Relaxed structures from a DFT study of interstitial H near the interface of Si3N4 on Si(001)

They can include metastable forms and reference structures, such as a clean host or a free molecule. Learned potentials proposed many of the starting structures, and made any amorphous part.

A periodic cell (H19N72Si163, net moment 1 μB), relaxed in r2SCAN:
254
Lattice="11.5491 0 0 0 11.5491 0 0.5542 0.4135 28.1478" pbc="T T T"
N 6.859 3.529 0.019
Si 6.558 8.949 0.037
N 11.397 5.027 0.088
N 6.554 10.637 0.114
H 0.106 5.99 0.269
N 4.036 3.93 0.46
N 4.156 0.224 0.567
Si 9.711 0.457 0.79
Si 9.917 4.559 0.973
Si 9.712 8.467 0.966
Si 2.479 3.456 1.138
Si 5.64 3.795 1.206
Si 2.548 11.515 1.229
Si 2.817 7.718 1.312
Si 5.645 11.413 1.405
Si 5.21 7.829 1.537
Si 9.967 2.369 2.206
Si 2.126 5.66 2.332
Si 9.768 6.39 2.37
Si 5.886 5.805 2.5
Si 9.63 10.205 2.475
Si 5.995 1.915 2.568
Si 2.167 9.629 2.56
Si 2.269 1.801 2.695
Si 5.718 9.674 2.919
Si 8.039 2.159 3.714
Si 0.187 6.054 3.688
Si 0.105 9.877 3.747
Si 0.205 2.148 3.771
Si 7.874 6.048 3.764
Si 3.967 5.769 3.877
Si 7.826 9.845 3.943
Si 4.148 1.927 4.044
Si 3.84 9.729 4.207
Si 0.189 4.106 5.094
Si 7.934 4.075 5.106
Si 0.174 7.925 5.126
Si 0.18 0.219 5.164
Si 7.9 0.267 5.213
Si 7.857 7.884 5.233
Si 4.05 3.924 5.29
Si 3.953 7.696 5.308
Si 4.009 0.117 5.478
Si 6.024 4.027 6.548
Si 9.838 4.054 6.5
Si 9.82 7.857 6.538
Si 9.833 0.173 6.565
Si 2.066 4.028 6.551
Si 2.025 7.845 6.603
Si 5.934 7.836 6.588
Si 2.017 0.199 6.671
Si 6.016 0.182 6.667
Si 9.839 2.134 7.883
Si 2.059 5.929 7.947
Si 5.975 5.928 7.944
Si 9.829 5.945 7.918
Si 9.831 9.775 7.922
Si 2.045 2.147 7.971
Si 5.984 2.14 7.964
Si 2.074 9.768 7.961
Si 5.978 9.756 7.959
Si 4.013 2.148 9.28
Si 7.939 2.12 9.266
Si 11.698 2.146 9.339
Si 7.903 5.943 9.284
Si 11.721 5.928 9.332
Si 4.015 5.953 9.269
Si 11.728 9.743 9.344
Si 4.023 9.776 9.293
Si 7.91 9.758 9.295
Si 4.016 0.184 10.589
Si 7.894 0.181 10.591
Si 11.719 0.173 10.62
Si 7.934 4.029 10.644
Si 4.006 4.066 10.661
Si 11.736 4.055 10.738
Si 4.017 7.844 10.679
Si 7.919 7.843 10.675
Si 11.745 7.813 10.742
Si 5.947 0.228 11.919
Si 5.975 4.027 11.938
Si 2.104 0.201 11.956
Si 5.97 7.883 12.002
Si 9.799 11.669 11.958
Si 2.131 4.075 12.103
Si 9.809 4.062 12.075
Si 2.135 7.822 12.129
Si 9.806 7.785 12.091
Si 5.878 2.136 13.312
Si 9.804 2.055 13.26
Si 6.158 5.917 13.284
Si 9.793 9.755 13.345
Si 2.065 9.851 13.328
Si 5.975 9.87 13.27
Si 2.141 2.097 13.357
Si 2.1 5.922 13.623
Si 9.807 5.916 13.572
H 4.917 5.806 14.29
Si 7.85 2.016 14.521
Si 11.719 2.023 14.596
Si 4.036 10.002 14.569
Si 7.858 9.736 14.668
Si 11.697 9.774 14.715
Si 4.013 2.206 14.802
Si 7.843 5.843 14.902
Si 11.732 5.925 14.99
Si 3.62 5.929 15.474
Si 7.837 11.716 15.918
Si 4.072 8.234 16.021
Si 11.627 11.722 16.021
Si 3.997 0.274 16.132
Si 7.843 3.739 16.066
Si 11.703 3.793 16.1
Si 7.744 7.863 16.132
Si 11.82 7.976 16.252
Si 3.931 3.775 16.644
H 9.578 9.784 17.138
Si 9.665 0.678 17.285
Si 9.776 3.155 17.278
Si 9.714 8.295 17.304
Si 2.323 8.702 17.427
Si 6.018 11.694 17.388
Si 1.965 11.784 17.416
Si 5.889 8.525 17.475
Si 6.152 3.212 17.645
Si 1.774 3.286 17.754
N 6.07 10.128 18.185
N 2.08 10.258 18.293
N 6.275 1.544 18.454
N 1.584 1.625 18.501
N 2.748 7.453 18.576
H 6.359 6.654 18.805
N 5.642 7.373 18.752
N 9.789 3.997 18.87
N 6.636 4.332 18.942
N 1.319 4.52 18.949
H 11.561 7.178 18.917
H 6.808 10.092 18.9
N 4.002 5.103 19.435
Si 4.161 6.839 19.418
N 11.102 9.887 19.449
Si 9.897 11.152 19.406
Si 1.329 7.335 19.561
Si 9.795 8.708 19.611
Si 8.213 4.065 19.67
Si 11.313 4.244 19.761
Si 1.21 10.15 19.819
Si 0.746 1.357 20.069
N 8.716 10.07 20.118
N 10.633 0.86 20.247
Si 6.407 1.681 20.214
Si 5.355 4.299 20.184
Si 2.456 4.894 20.267
H 10.013 1.641 20.436
N 7.813 2.617 20.614
N 1.598 8.732 20.577
N 5.093 2.7 20.692
N 0.479 2.919 20.661
N 1.732 6.33 20.831
N 1.557 11.533 20.835
H 3.989 10.26 20.868
N 9.28 7.757 20.986
H 6.113 8.658 21.041
N 8.38 5.046 21.085
N 4.144 7.173 21.191
N 10.938 5.067 21.269
N 5.981 0.557 21.5
Si 2.566 7.725 21.541
H 6.509 5.788 21.599
Si 8.332 9.21 21.601
N 5.769 5.099 21.661
Si 9.582 6.148 21.681
N 6.606 9.21 21.742
N 3.082 4.371 21.812
N 3.975 10.394 21.881
Si 11.236 3.489 22.048
Si 8.286 3.586 21.994
Si 4.875 1.792 22.15
Si 4.276 5.702 22.213
Si 2.641 11.47 22.238
Si 5.689 10.568 22.29
N 3.161 1.572 22.363
N 9.772 2.776 22.381
H 11.591 8.755 22.48
Si 2.496 3.104 22.835
H 11.022 11.563 22.796
N 11.303 7.969 23.052
N 2.408 8.073 23.127
N 0.812 3.04 23.216
N 8.957 9.536 23.227
N 9.28 6.414 23.415
N 7.98 3.805 23.707
N 8.215 0.939 23.85
N 5.435 2.031 23.808
Si 9.812 8.081 23.827
N 2.094 10.833 23.815
N 10.887 11.519 23.806
Si 9.095 2.411 23.902
N 4.211 5.943 23.917
Si 1.097 7.426 23.94
N 6.044 10.82 23.998
N 1.349 5.783 24.093
H 4.433 7.919 24.24
Si 9.223 11.077 24.171
Si 2.665 9.242 24.327
Si 6.581 0.878 24.436
N 3.074 3.525 24.373
H 0.587 5.268 24.525
Si 8.383 5.324 24.475
Si 2.818 5.199 24.745
N 4.299 8.817 24.695
Si 11.976 2.737 24.839
Si 0.792 11.534 24.773
N 7.035 6.299 24.882
Si 5.489 5.636 25.016
N 10.268 2.506 25.07
Si 4.461 2.792 25.063
N 1.401 8.426 25.335
Si 5.555 9.766 25.285
N 1.287 1.48 25.53
N 10.092 8.391 25.552
N 5.234 4.134 25.787
N 8.805 10.833 25.848
N 11.94 4.077 25.902
N 9.11 4.886 26.005
N 11.879 10.71 26.145
N 6.574 1.007 26.18
Si 10.298 3.72 26.247
N 3.921 1.726 26.307
N 6.98 8.837 26.277
Si 11.657 9.031 26.264
Si 8.816 9.222 26.349
Si 6.763 7.073 26.44
N 2.808 5.333 26.485
N 4.747 10.576 26.519
N 5.187 6.515 26.568
Si 2.303 1.712 26.934
Si 5.035 0.632 26.994
H 4.037 10.035 26.994
Si 8 11.936 27.022
Si 4.437 5.058 27.067
Si 1.411 4.57 27.157
H 10.247 3.256 27.63
Si 8.581 5.084 27.675
N 7.786 6.582 27.685
Si 11.996 11.072 27.823
N 9.033 1.325 27.892
N 2.054 3.176 27.933
H 2.99 8.315 28.029
N 11.602 9.242 28.029
N 2.036 11.877 27.988
H 7.753 2.974 28.11
H 8.38 7.312 28.069
N 8.84 8.999 28.059

A periodic cell (H19N72Si163, charge +1), relaxed in r2SCAN:
254
Lattice="11.5491 0 0 0 11.5491 0 0.5542 0.4135 28.1478" pbc="T T T"
N 6.864 3.53 0.03
Si 6.567 8.951 0.042
N 11.406 5.028 0.094
N 6.564 10.64 0.125
H 0.103 5.997 0.262
N 4.04 3.935 0.467
N 4.161 0.224 0.574
Si 9.719 0.461 0.795
Si 9.926 4.558 0.977
Si 9.722 8.471 0.971
Si 2.482 3.459 1.144
Si 5.643 3.797 1.212
Si 2.553 11.519 1.236
Si 2.812 7.724 1.319
Si 5.649 11.414 1.412
Si 5.208 7.834 1.538
Si 9.968 2.371 2.214
Si 2.122 5.662 2.336
Si 9.768 6.392 2.371
Si 5.882 5.809 2.501
Si 9.629 10.209 2.48
Si 5.992 1.917 2.575
Si 2.161 9.635 2.569
Si 2.266 1.804 2.703
Si 5.712 9.676 2.925
Si 8.036 2.162 3.719
Si 0.182 6.056 3.693
Si 0.199 2.148 3.784
Si 7.869 6.051 3.761
Si 0.096 9.884 3.76
Si 3.962 5.771 3.879
Si 7.821 9.849 3.944
Si 4.144 1.93 4.051
Si 3.834 9.733 4.213
Si 0.176 4.11 5.101
Si 7.923 4.081 5.106
Si 0.161 7.926 5.131
Si 0.159 0.223 5.187
Si 7.887 0.27 5.217
Si 7.844 7.886 5.228
Si 4.041 3.927 5.293
Si 3.941 7.698 5.308
Si 3.998 0.12 5.486
Si 6.014 4.033 6.549
Si 9.82 4.061 6.505
Si 9.798 7.858 6.535
Si 9.801 0.178 6.591
Si 2.056 4.033 6.552
Si 2.013 7.846 6.602
Si 5.922 7.837 6.585
Si 2.005 0.2 6.679
Si 6.006 0.184 6.675
Si 9.798 2.152 7.902
Si 2.044 5.933 7.948
Si 5.959 5.934 7.945
Si 9.797 5.953 7.921
Si 9.789 9.763 7.934
Si 5.971 2.148 7.965
Si 2.028 2.154 7.971
Si 2.057 9.765 7.964
Si 5.963 9.752 7.96
Si 3.998 2.156 9.274
Si 7.898 2.152 9.306
Si 11.674 2.151 9.331
Si 11.696 5.944 9.316
Si 4 5.964 9.27
Si 7.875 5.954 9.299
Si 7.871 9.734 9.327
Si 11.698 9.728 9.329
Si 4.011 9.766 9.29
Si 4.017 0.184 10.566
Si 7.876 0.181 10.584
Si 11.673 0.163 10.589
Si 3.997 4.072 10.655
Si 7.865 4.072 10.699
Si 11.678 4.07 10.713
Si 4.011 7.846 10.693
Si 7.866 7.818 10.732
Si 11.718 7.815 10.744
Si 5.937 0.203 11.909
Si 2.082 11.677 11.891
Si 2.094 4.145 12.045
Si 5.901 4.11 12.032
Si 9.774 11.661 11.958
Si 9.774 4.08 12.085
Si 2.118 7.828 12.116
Si 5.914 7.828 12.093
Si 9.788 7.781 12.102
Si 1.821 2.097 13.099
Si 9.732 2.058 13.241
Si 5.89 2.131 13.264
Si 2.067 9.843 13.346
Si 5.98 9.864 13.276
Si 9.788 9.752 13.351
Si 2.134 5.941 13.619
Si 5.882 5.922 13.564
Si 9.794 5.92 13.592
H 2.857 2.191 14.329
Si 7.819 2.017 14.546
Si 11.614 2.02 14.602
Si 4.054 10.026 14.568
Si 7.862 9.732 14.68
Si 11.695 9.769 14.715
Si 7.81 5.848 14.924
Si 4.301 2.211 14.997
Si 11.752 5.931 14.99
Si 4.035 5.946 15.124
Si 7.862 11.709 15.929
Si 4.13 8.239 15.989
Si 11.646 11.714 16.02
Si 7.881 3.747 16.083
Si 11.73 3.798 16.095
Si 7.778 7.864 16.154
Si 4.05 11.785 16.18
Si 11.839 7.978 16.255
Si 4.034 3.875 16.671
H 9.613 9.789 17.13
Si 9.694 0.678 17.294
Si 9.812 3.153 17.291
Si 9.743 8.302 17.32
Si 2.36 8.681 17.404
Si 6.075 11.684 17.429
Si 1.994 11.793 17.41
Si 5.926 8.527 17.484
Si 6.216 3.219 17.676
Si 1.814 3.306 17.744
N 6.112 10.119 18.217
N 2.106 10.251 18.258
N 6.313 1.549 18.47
N 1.632 1.642 18.483
N 2.778 7.432 18.548
N 5.665 7.362 18.74
H 6.389 6.651 18.808
N 9.822 3.999 18.873
N 1.35 4.527 18.938
H 11.595 7.179 18.902
H 6.84 10.071 18.942
N 6.677 4.342 18.962
N 4.034 5.095 19.433
Si 4.188 6.832 19.415
N 11.136 9.891 19.445
Si 9.933 11.155 19.418
Si 1.364 7.331 19.547
Si 9.826 8.714 19.627
Si 8.251 4.07 19.688
Si 11.347 4.252 19.766
Si 1.249 10.151 19.802
Si 0.792 1.368 20.064
N 8.753 10.079 20.131
N 10.678 0.875 20.229
Si 6.443 1.685 20.238
Si 5.388 4.303 20.201
Si 2.486 4.891 20.271
H 10.056 1.653 20.427
N 1.645 8.732 20.549
N 7.85 2.619 20.622
N 5.128 2.704 20.704
N 0.522 2.929 20.66
N 1.76 6.331 20.82
N 1.602 11.536 20.812
H 4.022 10.265 20.87
N 9.304 7.759 20.99
N 8.413 5.049 21.097
H 6.132 8.649 21.059
N 4.168 7.173 21.185
N 10.969 5.069 21.272
N 6.009 0.558 21.511
Si 2.591 7.728 21.536
H 6.536 5.799 21.613
Si 8.357 9.213 21.613
N 5.797 5.109 21.672
Si 9.615 6.153 21.694
N 6.632 9.214 21.744
N 3.111 4.373 21.814
N 4.002 10.396 21.884
Si 8.319 3.589 22.006
Si 11.266 3.489 22.052
Si 4.9 1.794 22.162
Si 4.3 5.707 22.222
Si 2.669 11.472 22.238
Si 5.714 10.568 22.3
N 3.185 1.575 22.361
N 9.803 2.776 22.387
H 11.605 8.781 22.514
Si 2.522 3.106 22.841
H 11.037 11.565 22.802
N 11.318 7.969 23.049
N 2.423 8.08 23.12
N 0.838 3.038 23.219
N 8.978 9.536 23.237
N 9.305 6.414 23.425
N 8.006 3.804 23.713
N 5.455 2.033 23.817
Si 9.832 8.081 23.84
N 2.111 10.837 23.809
N 10.905 11.52 23.812
N 8.235 0.941 23.857
Si 9.12 2.408 23.91
N 4.23 5.949 23.922
Si 1.115 7.428 23.937
N 6.065 10.821 24.007
N 1.369 5.785 24.087
H 4.448 7.919 24.247
Si 9.242 11.079 24.183
Si 2.681 9.246 24.325
Si 6.601 0.88 24.447
N 3.097 3.529 24.377
H 0.608 5.272 24.523
Si 8.403 5.323 24.486
Si 2.836 5.203 24.75
N 4.315 8.821 24.694
Si 11.997 2.742 24.843
Si 0.812 11.539 24.777
N 7.055 6.3 24.889
Si 5.507 5.639 25.024
N 10.291 2.506 25.078
Si 4.48 2.795 25.073
N 1.416 8.431 25.331
Si 5.57 9.767 25.292
N 1.307 1.484 25.532
N 10.109 8.395 25.561
N 5.25 4.138 25.796
N 11.957 4.086 25.9
N 8.822 10.836 25.859
N 9.124 4.881 26.017
N 11.9 10.712 26.149
N 6.587 1.007 26.189
N 3.936 1.73 26.316
Si 10.318 3.721 26.255
N 6.993 8.839 26.284
Si 11.675 9.034 26.268
Si 6.779 7.075 26.448
Si 8.83 9.224 26.358
N 2.821 5.339 26.489
N 4.758 10.577 26.524
N 5.203 6.519 26.574
Si 2.316 1.717 26.94
Si 5.046 0.632 27.001
H 4.045 10.037 26.996
Si 8.011 11.939 27.033
Si 4.449 5.063 27.074
Si 1.423 4.577 27.16
H 10.282 3.257 27.639
Si 8.589 5.081 27.684
N 7.8 6.583 27.694
Si 12.006 11.077 27.826
N 9.042 1.334 27.899
N 2.062 3.181 27.938
H 2.984 8.322 28.036
N 11.612 9.248 28.034
N 2.045 11.884 27.994
H 7.757 2.975 28.12
H 8.395 7.311 28.078
N 8.849 9.002 28.067

A periodic cell (H19N72Si163, charge +1), relaxed in r2SCAN:
254
Lattice="11.5491 0 0 0 11.5491 0 0.5542 0.4135 28.1478" pbc="T T T"
N 6.867 3.533 0.035
N 11.413 5.032 0.089
Si 6.575 8.953 0.057
N 6.573 10.642 0.134
H 0.114 5.999 0.263
N 4.044 3.941 0.467
N 4.167 0.225 0.581
Si 9.725 0.465 0.798
Si 9.94 4.561 0.987
Si 9.731 8.47 0.98
Si 2.486 3.467 1.146
Si 5.645 3.804 1.217
Si 2.559 11.524 1.245
Si 2.816 7.734 1.321
Si 5.656 11.42 1.42
Si 5.21 7.841 1.547
Si 9.975 2.377 2.217
Si 2.127 5.673 2.336
Si 9.777 6.397 2.376
Si 5.886 5.816 2.505
Si 9.634 10.216 2.481
Si 5.995 1.926 2.578
Si 2.165 9.643 2.575
Si 2.271 1.815 2.705
Si 5.717 9.683 2.933
Si 8.038 2.179 3.716
Si 0.19 6.069 3.695
Si 0.205 2.162 3.784
Si 7.873 6.063 3.761
Si 0.1 9.898 3.762
Si 3.965 5.784 3.88
Si 7.826 9.861 3.948
Si 4.147 1.945 4.052
Si 3.838 9.746 4.218
Si 0.18 4.125 5.102
Si 7.925 4.095 5.106
Si 0.166 7.941 5.131
Si 0.162 0.24 5.183
Si 7.886 0.29 5.209
Si 7.849 7.897 5.229
Si 4.042 3.942 5.294
Si 3.945 7.71 5.31
Si 3.998 0.137 5.485
Si 6.015 4.051 6.548
Si 9.822 4.08 6.502
Si 9.804 7.873 6.535
Si 9.799 0.205 6.577
Si 2.058 4.049 6.553
Si 2.017 7.864 6.601
Si 5.926 7.854 6.586
Si 2.005 0.223 6.676
Si 6.007 0.208 6.668
Si 9.801 2.173 7.897
Si 2.045 5.951 7.946
Si 5.959 5.95 7.946
Si 9.806 5.967 7.922
Si 5.961 9.778 7.95
Si 9.786 9.794 7.911
Si 2.029 2.173 7.972
Si 5.967 2.168 7.965
Si 2.056 9.788 7.955
Si 3.997 2.178 9.279
Si 7.9 2.174 9.296
Si 11.673 2.174 9.329
Si 3.998 5.981 9.27
Si 7.879 5.972 9.294
Si 11.703 5.951 9.323
Si 4.01 9.804 9.278
Si 7.875 9.768 9.306
Si 11.686 9.773 9.303
Si 4.001 0.209 10.575
Si 7.88 0.206 10.575
Si 11.691 0.19 10.585
Si 3.981 4.094 10.662
Si 7.872 4.09 10.693
Si 11.709 4.078 10.729
Si 3.992 7.882 10.666
Si 7.857 7.855 10.704
Si 11.689 7.86 10.697
Si 2.071 0.221 11.914
Si 5.942 0.246 11.894
Si 9.786 11.681 11.937
Si 5.904 4.119 12.015
Si 2.103 4.107 12.09
Si 9.786 4.087 12.071
Si 9.772 7.811 12.076
Si 2.071 7.904 12.054
Si 5.903 7.884 12.053
Si 9.819 2.067 13.235
Si 2.137 2.097 13.317
Si 5.892 2.154 13.277
Si 9.791 9.775 13.333
Si 2.058 9.899 13.317
Si 5.963 9.906 13.264
Si 2.069 6.028 13.511
Si 5.858 5.974 13.495
Si 9.777 5.94 13.56
Si 7.867 1.991 14.493
Si 11.722 2.028 14.586
Si 4.036 10.097 14.563
Si 4.042 2.166 14.738
Si 7.858 9.743 14.65
Si 11.694 9.798 14.705
Si 7.773 5.913 14.876
Si 11.717 5.967 14.966
Si 3.967 6.125 14.954
H 2.12 4.111 15.162
Si 7.861 11.708 15.913
Si 7.871 3.772 15.959
Si 3.342 4.019 16.043
Si 4.109 8.303 15.96
Si 11.632 11.738 16.02
Si 11.593 3.809 16.072
Si 7.776 7.891 16.145
Si 4.02 0.323 16.162
Si 11.824 8.001 16.241
H 9.592 9.799 17.159
Si 9.672 0.647 17.311
Si 9.722 3.118 17.334
Si 9.739 8.309 17.325
Si 2.348 8.678 17.398
Si 6.055 11.653 17.39
Si 1.975 11.79 17.409
Si 5.906 8.51 17.454
Si 1.663 3.297 17.745
Si 6.608 3.033 17.752
N 6.093 10.101 18.189
N 2.098 10.247 18.261
N 6.429 1.467 18.516
N 1.588 1.638 18.495
N 2.775 7.409 18.526
N 5.652 7.333 18.699
H 6.415 6.675 18.819
N 9.809 3.991 18.901
H 11.593 7.172 18.908
H 6.821 10.06 18.914
N 6.719 4.269 18.961
N 1.317 4.523 18.955
N 4.034 5.044 19.403
Si 4.185 6.787 19.382
Si 9.922 11.139 19.443
Si 1.37 7.314 19.539
N 11.129 9.878 19.467
Si 9.819 8.7 19.638
Si 8.275 4.058 19.755
Si 11.336 4.246 19.794
Si 1.249 10.136 19.805
Si 0.773 1.353 20.083
N 8.741 10.061 20.148
Si 5.371 4.239 20.171
N 10.66 0.857 20.263
Si 6.482 1.638 20.305
Si 2.489 4.865 20.261
H 10.041 1.63 20.484
N 1.661 8.714 20.541
N 5.131 2.64 20.686
N 7.861 2.607 20.684
N 0.504 2.916 20.678
N 1.774 6.312 20.811
N 1.598 11.522 20.819
H 4.036 10.251 20.877
N 9.303 7.745 21.005
N 8.416 5.045 21.147
H 6.122 8.604 21.105
N 4.182 7.137 21.161
N 10.97 5.065 21.296
Si 2.61 7.708 21.527
N 6.027 0.524 21.552
N 5.797 5.055 21.634
H 6.549 5.73 21.577
Si 8.356 9.194 21.632
Si 9.627 6.152 21.727
N 3.117 4.342 21.802
N 6.631 9.183 21.772
N 4.007 10.38 21.89
Si 11.269 3.483 22.076
Si 8.318 3.587 22.064
Si 4.898 1.764 22.176
Si 4.314 5.675 22.203
Si 2.668 11.452 22.242
Si 5.714 10.535 22.332
N 3.186 1.554 22.369
N 9.807 2.783 22.43
H 11.61 8.771 22.515
Si 2.527 3.088 22.845
H 11.042 11.559 22.812
N 11.323 7.957 23.049
N 2.436 8.066 23.112
N 0.846 3.024 23.232
N 8.986 9.527 23.25
N 9.322 6.406 23.454
N 5.461 2.02 23.822
N 8.005 3.795 23.762
N 2.116 10.821 23.813
N 10.913 11.515 23.822
N 8.242 0.932 23.87
Si 9.127 2.398 23.949
N 4.253 5.93 23.904
Si 1.127 7.414 23.931
Si 9.844 8.076 23.857
N 6.07 10.805 24.028
N 1.385 5.771 24.075
Si 9.251 11.071 24.196
H 4.461 7.909 24.251
Si 2.689 9.23 24.325
N 3.111 3.52 24.374
Si 6.606 0.866 24.458
H 0.629 5.259 24.523
Si 8.417 5.32 24.518
Si 2.852 5.194 24.741
N 4.323 8.81 24.698
Si 0.823 11.53 24.784
Si 12.003 2.732 24.857
N 7.068 6.297 24.902
Si 5.52 5.634 25.024
N 10.3 2.492 25.111
Si 4.491 2.789 25.079
N 1.422 8.416 25.326
Si 5.575 9.753 25.314
N 1.32 1.476 25.537
N 10.12 8.393 25.573
N 5.259 4.135 25.797
N 11.968 4.086 25.898
N 8.831 10.832 25.87
N 9.143 4.88 26.041
N 6.592 1.001 26.197
N 11.918 10.702 26.155
N 3.945 1.726 26.32
Si 10.335 3.718 26.278
N 6.999 8.836 26.295
Si 11.689 9.026 26.276
Si 8.839 9.221 26.371
N 2.831 5.338 26.479
Si 6.785 7.073 26.459
N 4.758 10.569 26.538
N 5.207 6.518 26.569
Si 2.326 1.715 26.947
Si 5.051 0.626 27.01
H 4.049 10.032 27.018
Si 8.019 11.938 27.042
Si 4.455 5.062 27.073
Si 1.434 4.58 27.158
H 10.319 3.263 27.665
Si 8.598 5.083 27.704
N 7.804 6.582 27.705
Si 12.016 11.075 27.832
N 9.049 1.341 27.899
N 2.071 3.185 27.936
H 2.992 8.335 28.038
N 11.622 9.244 28.041
N 2.052 11.885 28.002
H 7.759 2.978 28.127
H 8.394 7.313 28.093
N 8.856 9 28.078
